Relaxed point defects in Ni7Be5 (P-3m1)

Each is one defect in a periodic cell, named by the atoms that it adds and removes. Nearby atoms may have rearranged, and its site needn't be the most stable one. Unless it was free, the lattice is the bulk crystal's, which may come from another functional.

One interstitial H atom (Be20HNi28), relaxed in r2SCAN with the lattice free:
49
Lattice="3.6932 6.3969 0 -0.0342 0.0197 9.1598 0.0816 -12.8409 -9.1877" pbc="T T T"
Be 1.917 -7.503 -6.118
Be 0.073 -10.703 -6.013
Ni 0.065 -8.561 -5.341
Ni 1.907 -5.37 -5.341
Be 0.057 -6.429 -4.592
Be 1.902 -3.23 -4.591
Ni 1.923 -7.507 -3.872
Ni 0.065 -10.699 -3.838
Be 0.072 -8.558 -3.109
Be 1.908 -5.378 -3.109
Ni 0.064 -6.433 -2.403
Ni 1.908 -3.233 -2.391
Be 1.905 -7.496 -1.551
Be 0.064 -10.698 -1.52
Be 0.077 -4.251 -1.498
Be 1.874 -1.139 -1.498
Ni 1.97 0.995 -1.056
Ni 0.055 -8.556 -0.925
Ni 1.898 -5.364 -0.925
Ni 3.684 4.271 -0.847
Ni 0.052 -6.426 -0.006
Ni 1.873 -3.213 -0.017
Ni 0.056 0.062 0.002
H 0.939 1.591 0.002
Ni 1.821 3.12 0.002
Ni 1.935 -7.513 0.823
Ni 0.027 -4.275 0.902
Ni 1.87 -1.084 0.902
Ni 3.648 -4.238 1.033
Be 0.051 -8.5 1.475
Be 1.848 -5.389 1.475
Be 0.02 -2.143 1.528
Be 1.86 1.059 1.497
Ni 0.017 -6.406 2.367
Ni 1.861 -3.206 2.38
Ni -0.006 -0.002 2.39
Ni 1.846 3.206 2.39
Be 0.017 -4.261 3.086
Be 1.853 -1.082 3.086
Ni 0.002 -2.133 3.849
Ni 1.859 1.059 3.815
Be 0.003 0.009 4.582
Be 1.84 3.192 4.582
Ni 0.018 -4.269 5.317
Ni 1.86 -1.079 5.317
Be 1.852 1.064 5.99
Be 0.008 -2.137 6.095
Ni -0.002 -0.004 6.775
Ni 1.849 3.203 6.775
